Relaxed surfaces of NbSe2 (P63/mmc)

Miller indices refer to the conventional cell with roughly a = 3.4 Å, c = 12.5 Å. A slab's termination, or an adsorbate's site, needn't be the most stable one. Unless it was free, the lattice is the bulk crystal's, which may come from another functional.

A (0001) slab with H added as an adsorbate (HNb6Se12, net moment 1.7 μB), relaxed in RPBE with the first 9 atoms held:
19
Lattice="0 6.0193 0 -5.2128 3.0096 0 0 0 24.5399" pbc="T T F"
Se -1.738 1.003 5.067
Se -3.475 4.013 5.067
Se 0 4.013 5.067
Nb 0 0 6.759
Nb -1.738 3.01 6.759
Nb -3.475 6.019 6.759
Se -1.738 1.003 8.45
Se -3.475 4.013 8.45
Se 0 4.013 8.45
Se -3.49 2.045 13.606
Se 0 2.036 13.618
Se -1.723 5.055 13.606
Nb 0 0.044 15.319
Nb -1.755 3.035 15.283
Nb -3.458 6.045 15.283
Se -3.439 2.015 16.995
Se -1.774 5.025 16.995
Se 0 2.198 17.073
H 0 0.525 17.182

A (0001) slab with H added as an adsorbate (HNb6Se12, net moment 1.7 μB), relaxed in RPBE with the first 9 atoms held:
19
Lattice="0 6.0193 0 -5.2128 3.0096 0 0 0 24.5399" pbc="T T F"
Se -1.738 1.003 5.067
Se -3.475 4.013 5.067
Se 0 4.013 5.067
Nb 0 0 6.759
Nb -1.738 3.01 6.759
Nb -3.475 6.019 6.759
Se -1.738 1.003 8.45
Se -3.475 4.013 8.45
Se 0 4.013 8.45
Se -3.836 2.215 13.612
Se -0.349 2.199 13.609
Se -2.079 5.222 13.609
Nb -0.36 0.208 15.331
Nb -2.084 3.206 15.286
Nb -3.819 6.221 15.286
Se -3.779 2.182 16.997
Se -0.35 2.296 17.023
Se -2.164 5.174 17.023
H -0.572 0.33 17.156

A (0001) slab with H added as an adsorbate (HNb6Se12, net moment 1.7 μB), relaxed in RPBE with the first 9 atoms held:
19
Lattice="0 6.0193 0 -5.2128 3.0096 0 0 0 24.5399" pbc="T T F"
Se -1.738 1.003 5.067
Se -3.475 4.013 5.067
Se 0 4.013 5.067
Nb 0 0 6.759
Nb -1.738 3.01 6.759
Nb -3.475 6.019 6.759
Se -1.738 1.003 8.45
Se -3.475 4.013 8.45
Se 0 4.013 8.45
Se -3.382 1.952 13.556
Se -5.119 4.962 13.556
Se -1.644 4.962 13.704
Nb -1.644 2.86 15.268
Nb -5.036 3.003 15.268
Nb -3.465 6.013 15.269
Se -1.644 4.962 16.823
Se -3.382 1.953 16.996
Se -5.12 4.962 16.996
H -1.64 4.96 18.316

A (0001) slab with H added as an adsorbate (HNb6Se12, net moment 1.7 μB), relaxed in RPBE with the first 9 atoms held:
19
Lattice="0 6.0193 0 -5.2128 3.0096 0 0 0 24.5399" pbc="T T F"
Se -1.738 1.003 5.067
Se -3.475 4.013 5.067
Se 0 4.013 5.067
Nb 0 0 6.759
Nb -1.738 3.01 6.759
Nb -3.475 6.019 6.759
Se -1.738 1.003 8.45
Se -3.475 4.013 8.45
Se 0 4.013 8.45
Se -3.522 2.034 13.558
Se -5.166 5.043 13.558
Se -1.738 4.962 13.558
Nb -0.056 0.032 15.266
H -1.738 1.003 15.266
Nb -1.738 2.945 15.266
Nb -3.419 6.052 15.266
Se -3.522 2.034 16.974
Se -5.166 5.043 16.974
Se -1.738 4.962 16.974

A (0001) slab with N added as an adsorbate (NNb6Se12, net moment 1.6 μB), relaxed in RPBE with the first 9 atoms held:
19
Lattice="0 6.0193 0 -5.2128 3.0096 0 0 0 24.5399" pbc="T T F"
Se -1.738 1.003 5.067
Se -3.475 4.013 5.067
Se 0 4.013 5.067
Nb 0 0 6.759
Nb -1.738 3.01 6.759
Nb -3.475 6.019 6.759
Se -1.738 1.003 8.45
Se -3.475 4.013 8.45
Se 0 4.013 8.45
Se -3.557 2.053 13.558
Se -1.738 4.922 13.558
Se -5.132 5.063 13.558
N -1.738 1.003 15.317
Nb -5.167 2.983 15.327
Nb -1.738 3.063 15.327
Nb -3.521 5.993 15.327
Se -3.553 2.051 17.098
Se -1.738 4.926 17.098
Se -5.135 5.061 17.098

A (0001) slab with C added as an adsorbate (CNb6Se12, net moment 1.7 μB), relaxed in RPBE with the first 9 atoms held:
19
Lattice="0 6.0193 0 -5.2128 3.0096 0 0 0 24.5399" pbc="T T F"
Se -1.738 1.003 5.067
Se -3.475 4.013 5.067
Se 0 4.013 5.067
Nb 0 0 6.759
Nb -1.738 3.01 6.759
Nb -3.475 6.019 6.759
Se -1.738 1.003 8.45
Se -3.475 4.013 8.45
Se 0 4.013 8.45
Se -3.436 1.984 13.547
Se 0 2.052 13.547
Se -1.777 4.994 13.547
Nb 0 0 15.138
Nb -1.738 3.01 15.279
Nb -3.475 6.019 15.279
Se -3.487 2.013 17.072
Se 0 1.993 17.072
Se -1.726 5.023 17.072
C 0 0 17.264

A (0001) slab with C added as an adsorbate (CNb6Se12, net moment 1.6 μB), relaxed in RPBE with the first 9 atoms held:
19
Lattice="0 6.0193 0 -5.2128 3.0096 0 0 0 24.5399" pbc="T T F"
Se -1.738 1.003 5.067
Se -3.475 4.013 5.067
Se 0 4.013 5.067
Nb 0 0 6.759
Nb -1.738 3.01 6.759
Nb -3.475 6.019 6.759
Se -1.738 1.003 8.45
Se -3.475 4.013 8.45
Se 0 4.013 8.45
Se -3.519 2.032 13.578
Se -5.169 5.042 13.578
Se -1.738 4.965 13.578
C -1.738 1.003 15.345
Nb -5.114 2.953 15.346
Nb -1.738 3.124 15.346
Nb -3.574 5.962 15.346
Se -3.518 2.031 17.113
Se -5.17 5.041 17.113
Se -1.738 4.966 17.113

A (0001) slab with S added as an adsorbate (Nb6SSe12, net moment 2.4 μB), relaxed in RPBE with the first 9 atoms held:
19
Lattice="0 6.0193 0 -5.2128 3.0096 0 0 0 24.5399" pbc="T T F"
Se -1.738 1.003 5.067
Se -3.475 4.013 5.067
Se 0 4.013 5.067
Nb 0 0 6.759
Nb -1.738 3.01 6.759
Nb -3.475 6.019 6.759
Se -1.738 1.003 8.45
Se -3.475 4.013 8.45
Se 0 4.013 8.45
Se -1.82 4.888 13.519
Se -3.56 7.901 13.519
Se -0.084 1.88 13.666
Nb -1.896 2.925 15.243
Nb -0.084 5.808 15.243
Nb -3.483 5.936 15.239
Se -0.081 1.883 16.86
Se -1.823 4.889 16.96
Se -3.559 7.898 16.96
S -0.073 1.89 18.977

A (0001) slab with S added as an adsorbate (Nb6SSe12), relaxed in RPBE with the first 9 atoms held:
19
Lattice="0 6.0193 0 -5.2128 3.0096 0 0 0 24.5399" pbc="T T F"
Se -1.738 1.003 5.067
Se -3.475 4.013 5.067
Se 0 4.013 5.067
Nb 0 0 6.759
Nb -1.738 3.01 6.759
Nb -3.475 6.019 6.759
Se -1.738 1.003 8.45
Se -3.475 4.013 8.45
Se 0 4.013 8.45
Se -3.475 2.064 13.474
Se 0 2.064 13.474
Se -1.738 5.074 13.622
Nb -1.738 2.981 15.196
Nb -5.138 3.111 15.197
Nb -3.55 6.12 15.197
Se -1.738 5.074 16.815
Se -3.475 2.065 16.916
Se 0 2.065 16.916
S -1.738 5.074 18.932

A (0001) slab with OH added as an adsorbate (HNb6OSe12, net moment 1.6 μB), relaxed in RPBE with the first 9 atoms held:
20
Lattice="0 6.0193 0 -5.2128 3.0096 0 0 0 24.5399" pbc="T T F"
Se -1.738 1.003 5.067
Se -3.475 4.013 5.067
Se 0 4.013 5.067
Nb 0 0 6.759
Nb -1.738 3.01 6.759
Nb -3.475 6.019 6.759
Se -1.738 1.003 8.45
Se -3.475 4.013 8.45
Se 0 4.013 8.45
Se -0.302 2.221 13.671
Se -3.795 2.265 13.668
Se -1.896 5.349 13.873
Nb -2.096 3.238 15.315
Nb -3.83 6.221 15.319
Nb -0.087 0.355 15.531
Se -0.378 2.463 17.089
Se -3.622 8.087 17.085
Se -2.767 4.836 17.277
O -1.047 5.71 17.542
H -1.204 6.492 18.108

A (0001) slab with OH added as an adsorbate (HNb6OSe12, net moment 1.6 μB), relaxed in RPBE with the first 9 atoms held:
20
Lattice="0 6.0193 0 -5.2128 3.0096 0 0 0 24.5399" pbc="T T F"
Se -1.738 1.003 5.067
Se -3.475 4.013 5.067
Se 0 4.013 5.067
Nb 0 0 6.759
Nb -1.738 3.01 6.759
Nb -3.475 6.019 6.759
Se -1.738 1.003 8.45
Se -3.475 4.013 8.45
Se 0 4.013 8.45
Se 0 1.839 13.664
Se -1.662 5.023 13.718
Se -3.551 8.032 13.718
Nb -1.666 2.945 15.288
Nb -3.547 5.955 15.288
Nb 0 5.856 15.673
Se -2.082 4.765 17.007
Se -3.13 7.775 17.007
Se 0 2.11 17.074
O 0 5.36 17.919
H 0 0.171 18.438

A (0001) slab with OH added as an adsorbate (HNb6OSe12, net moment 2.5 μB), relaxed in RPBE with the first 9 atoms held:
20
Lattice="0 6.0193 0 -5.2128 3.0096 0 0 0 24.5399" pbc="T T F"
Se -1.738 1.003 5.067
Se -3.475 4.013 5.067
Se 0 4.013 5.067
Nb 0 0 6.759
Nb -1.738 3.01 6.759
Nb -3.475 6.019 6.759
Se -1.738 1.003 8.45
Se -3.475 4.013 8.45
Se 0 4.013 8.45
Se -3.475 2.006 13.522
Se -1.738 5.016 13.522
Se 0 2.006 13.807
Nb -1.885 3.094 15.265
Nb 0 5.85 15.265
Nb -3.328 6.104 15.265
Se 0 2.006 16.676
Se -3.475 2.006 17.015
Se -1.738 5.016 17.015
O 0 2.006 18.463
H 0 2.006 19.424

A (0001) slab with OH added as an adsorbate (HNb6OSe12, net moment 1.7 μB), relaxed in RPBE with the first 9 atoms held:
20
Lattice="0 6.0193 0 -5.2128 3.0096 0 0 0 24.5399" pbc="T T F"
Se -1.738 1.003 5.067
Se -3.475 4.013 5.067
Se 0 4.013 5.067
Nb 0 0 6.759
Nb -1.738 3.01 6.759
Nb -3.475 6.019 6.759
Se -1.738 1.003 8.45
Se -3.475 4.013 8.45
Se 0 4.013 8.45
Se -0.246 2.006 13.494
Se -3.719 8.023 13.494
Se -1.98 5.01 13.692
Nb -1.984 2.877 15.226
Nb -3.828 6.078 15.218
Nb -0.132 6.082 15.218
Se -1.973 5.007 16.691
Se -0.242 2.003 16.961
Se -3.72 8.019 16.959
O -1.966 4.933 18.542
H -1.683 5.824 18.827

A (0001) slab with OH added as an adsorbate (HNb6OSe12, net moment 1.7 μB), relaxed in RPBE with the first 9 atoms held:
20
Lattice="0 6.0193 0 -5.2128 3.0096 0 0 0 24.5399" pbc="T T F"
Se -1.738 1.003 5.067
Se -3.475 4.013 5.067
Se 0 4.013 5.067
Nb 0 0 6.759
Nb -1.738 3.01 6.759
Nb -3.475 6.019 6.759
Se -1.738 1.003 8.45
Se -3.475 4.013 8.45
Se 0 4.013 8.45
Se -3.549 2.049 13.492
Se -1.738 4.931 13.492
Se -5.139 5.059 13.492
Nb -5.102 2.946 15.273
Nb -1.738 3.138 15.273
Nb -3.586 5.955 15.273
O -1.738 1.003 15.413
H -1.738 1.003 16.408
Se -3.619 2.089 17.112
Se -1.738 4.85 17.112
Se -5.069 5.099 17.112

A (0001) slab with Cl added as an adsorbate (ClNb6Se12, net moment 1.7 μB), relaxed in RPBE with the first 9 atoms held:
19
Lattice="0 6.0193 0 -5.2128 3.0096 0 0 0 24.5399" pbc="T T F"
Se -1.738 1.003 5.067
Se -3.475 4.013 5.067
Se 0 4.013 5.067
Nb 0 0 6.759
Nb -1.738 3.01 6.759
Nb -3.475 6.019 6.759
Se -1.738 1.003 8.45
Se -3.475 4.013 8.45
Se 0 4.013 8.45
Se -3.478 2.007 13.548
Se -1.74 5.018 13.548
Se -0.002 2.008 13.73
Nb -1.844 3.071 15.276
Nb -0.002 5.901 15.277
Nb -3.374 6.08 15.277
Se -0.003 2.008 16.767
Se -3.477 2.007 17.003
Se -1.74 5.017 17.003
Cl -0.004 2.009 19.012
